Relaxed structures from a DFT study of Al on Zn's site in ZnSe (F-43m)

They can include metastable forms, forms that only their symmetry keeps from distorting, and reference structures, such as a clean host or a free molecule. Many lattices were held, and may come from another functional. Learned potentials proposed many of the starting structures, and made any amorphous part.

A supercell with the defect (1 Al, 32 Se and 31 Zn atoms, charge +1), relaxed in r2SCAN:
64
Lattice="0 11.333 0 -11.333 0 0 0 0 11.333" pbc="T T T"
Se -9.927 1.419 1.418
Se -4.268 1.44 1.435
Se -7.054 4.228 1.439
Se -1.411 4.251 1.414
Se -9.904 7.074 1.417
Se -4.249 7.097 1.415
Se -7.084 9.913 1.416
Se -1.419 9.921 1.417
Al -5.659 2.834 2.829
Zn -0.006 2.834 2.836
Zn -2.821 5.682 2.799
Zn -11.331 8.495 2.835
Zn -5.668 8.502 2.835
Zn -8.52 11.318 2.8
Zn -8.516 5.682 2.871
Zn -2.814 11.311 2.868
Se -7.054 1.445 4.221
Se -4.27 4.227 4.226
Se -9.923 4.25 4.248
Se -7.082 7.096 4.248
Se -1.423 7.075 4.245
Se -9.907 9.926 4.247
Se -4.249 9.913 4.249
Se -1.41 1.418 4.25
Zn -2.816 2.797 5.692
Zn -8.519 2.865 5.682
Zn -5.705 5.682 5.682
Zn -0.004 5.67 5.672
Zn -8.507 8.503 5.674
Zn -2.83 8.495 5.671
Zn -5.635 11.317 5.685
Zn 0.001 11.327 5.673
Se -9.906 1.418 7.073
Se -4.251 1.418 7.092
Se -7.083 4.25 7.086
Se -1.419 4.249 7.078
Se -9.916 7.084 7.083
Se -4.25 7.074 7.071
Se -7.08 9.926 7.074
Se -1.416 9.916 7.082
Zn -11.329 2.832 8.502
Zn -5.671 2.833 8.502
Zn -8.505 5.669 8.504
Zn -2.829 5.671 8.497
Zn -5.667 8.496 8.497
Zn -0.002 8.498 8.502
Zn -8.506 11.326 8.499
Zn -2.83 11.326 8.503
Se -7.082 1.417 9.91
Se -1.419 1.418 9.919
Se -9.904 4.249 9.925
Se -4.248 4.252 9.905
Se -7.078 7.077 9.921
Se -1.415 7.084 9.915
Se -9.915 9.916 9.916
Se -4.25 9.921 9.919
Zn -8.519 2.795 11.321
Zn -2.816 2.864 11.312
Zn -11.332 5.669 11.331
Zn -5.632 5.683 11.318
Zn -8.505 8.495 11.33
Zn -2.829 8.501 11.329
Zn -5.701 11.31 11.314
Zn -0.004 11.325 11.33

A supercell with the defect (1 Al, 32 Se and 31 Zn atoms, charge +1), relaxed in HSE06:
64
Lattice="0 11.333 0 -11.333 0 0 0 0 11.333" pbc="T T T"
Se -9.928 1.418 1.418
Se -4.274 1.446 1.441
Se -7.05 4.222 1.444
Se -1.412 4.251 1.415
Se -9.904 7.073 1.417
Se -4.25 7.096 1.416
Se -7.083 9.913 1.415
Se -1.42 9.92 1.418
Al -5.66 2.834 2.83
Zn -0.005 2.835 2.836
Zn -2.822 5.682 2.799
Zn -11.33 8.494 2.835
Zn -5.668 8.504 2.834
Zn -8.519 11.318 2.8
Zn -8.514 5.682 2.87
Zn -2.814 11.314 2.867
Se -7.051 1.449 4.216
Se -9.922 4.25 4.249
Se -4.275 4.222 4.22
Se -7.082 7.096 4.249
Se -1.424 7.074 4.246
Se -9.907 9.926 4.248
Se -4.249 9.913 4.249
Se -1.41 1.418 4.25
Zn -2.816 2.798 5.688
Zn -8.517 2.865 5.682
Zn -5.703 5.682 5.681
Zn -0.004 5.669 5.673
Zn -8.508 8.503 5.675
Zn -2.829 8.495 5.67
Zn -5.635 11.318 5.683
Zn 0.001 11.326 5.673
Se -9.905 1.417 7.073
Se -4.252 1.419 7.091
Se -1.419 4.247 7.078
Se -7.083 4.25 7.087
Se -9.917 7.083 7.083
Se -4.249 7.074 7.07
Se -7.08 9.926 7.074
Se -1.417 9.916 7.083
Zn -11.328 2.831 8.503
Zn -5.671 2.833 8.502
Zn -8.506 5.669 8.504
Zn -2.828 5.671 8.496
Zn -5.667 8.495 8.496
Zn -0.002 8.498 8.502
Zn -8.506 11.326 8.499
Zn -2.831 11.326 8.503
Se -7.083 1.417 9.91
Se -1.421 1.418 9.92
Se -9.904 4.249 9.926
Se -4.249 4.252 9.905
Se -7.079 7.075 9.922
Se -1.415 7.083 9.916
Se -9.916 9.915 9.916
Se -4.251 9.921 9.919
Zn -8.518 2.796 11.322
Zn -2.817 2.865 11.313
Zn -11.331 5.669 11.331
Zn -5.633 5.682 11.318
Zn -8.504 8.494 11.329
Zn -2.828 8.502 11.328
Zn -5.699 11.313 11.314
Zn -0.005 11.325 11.329

A supercell with the defect (1 Al, 32 Se and 31 Zn atoms, charge +1), relaxed in PBEsol:
64
Lattice="0 11.333 0 -11.333 0 0 0 0 11.333" pbc="T T T"
Se -9.928 1.417 1.417
Se -4.258 1.431 1.425
Se -7.064 4.235 1.429
Se -1.405 4.255 1.411
Se -9.905 7.076 1.416
Se -4.25 7.098 1.414
Se -7.084 9.914 1.416
Se -1.419 9.92 1.417
Al -5.662 2.83 2.83
Zn -0.003 2.836 2.835
Zn -2.818 5.684 2.797
Zn -5.668 8.504 2.835
Zn -0.001 8.491 2.833
Zn -8.526 11.311 2.803
Zn -8.516 5.684 2.871
Zn -2.811 11.312 2.87
Se -7.066 1.432 4.233
Se -1.403 1.419 4.25
Se -4.261 4.235 4.232
Se -9.921 4.251 4.25
Se -7.082 7.098 4.249
Se -1.422 7.075 4.246
Se -9.914 9.919 4.249
Se -4.249 9.914 4.25
Zn -2.813 2.796 5.691
Zn -8.52 2.864 5.686
Zn -5.704 5.684 5.683
Zn -0.005 5.669 5.673
Zn -8.509 8.501 5.676
Zn -2.829 8.496 5.67
Zn -5.635 11.313 5.692
Zn 0.001 11.324 5.675
Se -9.907 1.416 7.075
Se -4.249 1.419 7.094
Se -1.417 4.249 7.079
Se -7.083 4.251 7.087
Se -9.917 7.083 7.084
Se -4.248 7.077 7.071
Se -7.082 9.92 7.079
Se -1.416 9.916 7.083
Zn -11.329 2.831 8.502
Zn -5.668 2.836 8.502
Zn -8.506 5.67 8.503
Zn -2.828 5.672 8.496
Zn -5.665 8.494 8.498
Zn -0.003 8.498 8.502
Zn -8.508 11.324 8.499
Zn -2.83 11.325 8.505
Se -7.083 1.418 9.903
Se -1.418 1.418 9.918
Se -9.905 4.249 9.922
Se -4.248 4.257 9.904
Se -7.082 7.081 9.919
Se -1.415 7.085 9.915
Se -9.917 9.916 9.916
Se -4.25 9.92 9.918
Zn -8.52 2.793 11.317
Zn -2.814 2.868 11.311
Zn -11.328 5.671 11.327
Zn -5.635 5.687 11.315
Zn -8.506 8.496 11.33
Zn -2.829 8.502 11.329
Zn -5.703 11.311 11.31
Zn -0.006 11.325 11.33

A supercell with the defect (1 Al, 32 Se and 31 Zn atoms, charge +1), relaxed in RPBE:
64
Lattice="0 11.333 0 -11.333 0 0 0 0 11.333" pbc="T T T"
Se -9.93 1.419 1.418
Se -4.268 1.44 1.434
Se -7.054 4.228 1.439
Se -1.412 4.251 1.414
Se -9.904 7.073 1.417
Se -4.25 7.098 1.415
Se -7.084 9.913 1.416
Se -1.419 9.92 1.418
Al -5.658 2.834 2.828
Zn -0.007 2.835 2.837
Zn -2.823 5.682 2.8
Zn -11.33 8.493 2.836
Zn -5.669 8.504 2.834
Zn -8.519 11.319 2.801
Zn -8.514 5.681 2.871
Zn -2.815 11.313 2.866
Se -7.054 1.445 4.219
Se -9.922 4.25 4.248
Se -4.27 4.227 4.226
Se -7.082 7.099 4.248
Se -1.423 7.074 4.245
Se -9.907 9.926 4.248
Se -4.249 9.913 4.249
Se -1.409 1.418 4.25
Zn -2.817 2.798 5.69
Zn -8.516 2.863 5.681
Zn -5.705 5.682 5.681
Zn -0.005 5.669 5.673
Zn -8.509 8.503 5.676
Zn -2.83 8.495 5.67
Zn -5.636 11.319 5.683
Zn 0 11.325 5.674
Se -9.905 1.417 7.073
Se -4.252 1.419 7.093
Se -1.417 4.248 7.079
Se -7.084 4.25 7.087
Se -9.917 7.084 7.083
Se -4.249 7.074 7.07
Se -7.08 9.926 7.074
Se -1.417 9.916 7.082
Zn -11.327 2.831 8.503
Zn -5.672 2.833 8.503
Zn -8.506 5.669 8.505
Zn -2.828 5.671 8.496
Zn -5.667 8.494 8.496
Zn -0.003 8.497 8.502
Zn -8.506 11.325 8.5
Zn -2.831 11.326 8.503
Se -7.083 1.418 9.909
Se -1.419 1.418 9.918
Se -9.904 4.249 9.926
Se -4.248 4.252 9.903
Se -7.078 7.076 9.921
Se -1.415 7.083 9.916
Se -9.916 9.915 9.916
Se -4.25 9.921 9.918
Zn -8.517 2.796 11.324
Zn -2.818 2.864 11.312
Zn -11.331 5.669 11.331
Zn -5.632 5.682 11.318
Zn -8.504 8.494 11.329
Zn -2.828 8.502 11.328
Zn -5.7 11.312 11.314
Zn -0.006 11.324 11.33
